Relaxed crystal structures

Fe4VSe5 (C2/m), relaxed in r2SCAN+rVV10:
{"group": "C2/m", "cell": {"a": 6.647, "b": 4.054, "c": 15.441, "beta": 94.18}, "sites": [["Fe", "4i", 0.1465, 0, 0.451], ["Fe", "4i", 0.2406, 0, 0.762], ["V", "2a", 0, 0, 0], ["Se", "2d", 0, 0.5, 0.5], ["Se", "4i", 0.1113, 0, 0.2945], ["Se", "4i", 0.3243, 0, 0.9148]]}

Fe4VSe5 (P4/n), relaxed in r2SCAN+rVV10:
{"group": "P4/n", "origin": 1, "cell": {"a": 8.434, "c": 5.805}, "sites": [["V", "2a", 0, 0, 0], ["Fe", "8g", 0.2972, 0.1091, 0.006], ["Se", "2c", 0, 0.5, 0.7409], ["Se", "8g", 0.0876, 0.1992, 0.2689]]}

Fe4VSe5 (C2221), relaxed in r2SCAN+rVV10:
{"group": "C222_1", "cell": {"a": 18.388, "b": 6.431, "c": 5.985}, "sites": [["V", "4a", 0.2002, 0, 0], ["Fe", "4a", -0.0017, 0, 0], ["Fe", "4a", 0.4015, 0, 0], ["Fe", "4a", 0.5983, 0, 0], ["Fe", "4a", 0.8014, 0, 0], ["Se", "4b", 0, 0.3346, 0.25], ["Se", "8c", 0.2001, 0.3344, 0.248], ["Se", "8c", 0.4009, 0.3327, 0.2518]]}

Fe4VSe5 (P21/m), relaxed in r2SCAN+rVV10:
{"group": "P2_1/m", "cell": {"a": 6.632, "b": 3.751, "c": 16.018, "beta": 94.11}, "sites": [["Fe", "2e", 0.0829, 0.25, 0.057], ["Fe", "2e", 0.246, 0.75, 0.1474], ["Fe", "2e", 0.4137, 0.25, 0.2612], ["Fe", "2e", 0.5846, 0.75, 0.3521], ["V", "2e", 0.2321, 0.75, 0.517], ["Se", "2e", 0.2624, 0.75, -0.0056], ["Se", "2e", 0.0682, 0.25, 0.21], ["Se", "2e", 0.5929, 0.75, 0.1999], ["Se", "2e", 0.3986, 0.25, 0.4151], ["Se", "2e", 0.9283, 0.75, 0.4021]]}

Fe4VSe5 (P21/c), relaxed in r2SCAN+rVV10:
{"group": "P2_1/c", "cell": {"a": 3.827, "b": 5.944, "c": 36.922, "beta": 95.2}, "sites": [["Fe", "4e", 0.1081, 0.1087, 0.3223], ["Fe", "4e", 0.2152, 0.0449, 0.42], ["Fe", "4e", 0.2605, 0.5094, 0.0266], ["Fe", "4e", 0.2962, 0.5944, 0.1298], ["V", "4e", 0.4887, 0.1335, 0.2516], ["Se", "4e", 0.0237, 0.1027, 0.7773], ["Se", "4e", 0.2194, 0.1542, 0.8758], ["Se", "4e", 0.2416, 0.2427, 0.9769], ["Se", "4e", 0.2859, 0.2008, 0.5829], ["Se", "4e", 0.4118, 0.1239, 0.6896]]}

Fe4VSe5 (P21/m), relaxed in r2SCAN+rVV10:
{"group": "P2_1/m", "cell": {"a": 5.912, "b": 3.788, "c": 73.074, "beta": 93.98}, "sites": [["Fe", "2e", -0.0044, 0.25, 0.014], ["Fe", "2e", 0.012, 0.25, 0.0661], ["Fe", "2e", 0.0539, 0.25, 0.1141], ["Fe", "2e", 0.1285, 0.25, 0.1662], ["Fe", "2e", 0.2131, 0.25, 0.2179], ["Fe", "2e", 0.3051, 0.25, 0.2703], ["Fe", "2e", 0.314, 0.25, 0.3227], ["Fe", "2e", 0.3537, 0.25, 0.3743], ["Fe", "2e", 0.0108, 0.75, 0.0377], ["Fe", "2e", 0.0121, 0.75, 0.0901], ["Fe", "2e", 0.1022, 0.75, 0.1425], ["Fe", "2e", 0.1862, 0.75, 0.1941], ["Fe", "2e", 0.2621, 0.75, 0.2462], ["Fe", "2e", 0.3073, 0.75, 0.2943], ["Fe", "2e", 0.3394, 0.75, 0.3464], ["Fe", "2e", 0.3969, 0.75, 0.3983], ["V", "2e", 0.4482, 0.25, 0.4322], ["V", "2e", -0.0467, 0.25, 0.4358], ["V", "2e", 0.478, 0.75, 0.4792], ["V", "2e", -0.025, 0.75, 0.4769], ["Se", "2e", 0.2647, 0.75, 0.0125], ["Se", "2e", 0.2695, 0.75, 0.0644], ["Se", "2e", 0.3143, 0.75, 0.1158], ["Se", "2e", 0.4001, 0.75, 0.1677], ["Se", "2e", 0.4807, 0.75, 0.2196], ["Se", "2e", 0.577, 0.75, 0.2701], ["Se", "2e", 0.5791, 0.75, 0.3203], ["Se", "2e", 0.6188, 0.75, 0.3714], ["Se", "2e", -0.2539, 0.25, 0.0395], ["Se", "2e", -0.2596, 0.25, 0.0901], ["Se", "2e", -0.1655, 0.25, 0.1408], ["Se", "2e", -0.0852, 0.25, 0.1927], ["Se", "2e", 0.0019, 0.25, 0.2447], ["Se", "2e", 0.0508, 0.25, 0.2963], ["Se", "2e", 0.0738, 0.25, 0.3491], ["Se", "2e", 0.1487, 0.25, 0.4039], ["Se", "2e", 0.7017, 0.75, 0.421], ["Se", "2e", 0.2206, 0.75, 0.4485], ["Se", "2e", 0.7059, 0.25, 0.4638], ["Se", "2e", 0.2317, 0.25, 0.4923]]}

Fe4VSe5 (P21/m), relaxed in r2SCAN+rVV10:
{"group": "P2_1/m", "cell": {"a": 7.112, "b": 3.658, "c": 31.29, "beta": 93.04}, "sites": [["Fe", "2e", 0.02, 0.25, 0.369], ["Fe", "2e", 0.2358, 0.25, 0.0744], ["Fe", "2e", 0.2282, 0.25, 0.7736], ["Fe", "2e", 0.4011, 0.25, 0.4727], ["Fe", "2e", 0.5736, 0.25, 0.1734], ["Fe", "2e", 0.566, 0.25, 0.8749], ["Fe", "2e", 0.8484, 0.25, 0.6691], ["Fe", "2e", 0.9021, 0.25, 0.9744], ["V", "2e", 0.7247, 0.25, 0.5871], ["V", "2e", 0.8976, 0.25, 0.2871], ["Se", "2e", 0.0818, 0.25, 0.447], ["Se", "2e", 0.1982, 0.25, 0.6573], ["Se", "2e", 0.2362, 0.25, 0.1505], ["Se", "2e", 0.2279, 0.25, 0.8503], ["Se", "2e", 0.3699, 0.25, 0.357], ["Se", "2e", 0.4009, 0.25, 0.5502], ["Se", "2e", 0.5744, 0.25, 0.2503], ["Se", "2e", 0.5662, 0.25, 0.9508], ["Se", "2e", 0.9001, 0.25, 0.0505], ["Se", "2e", 0.91, 0.25, 0.7473]]}
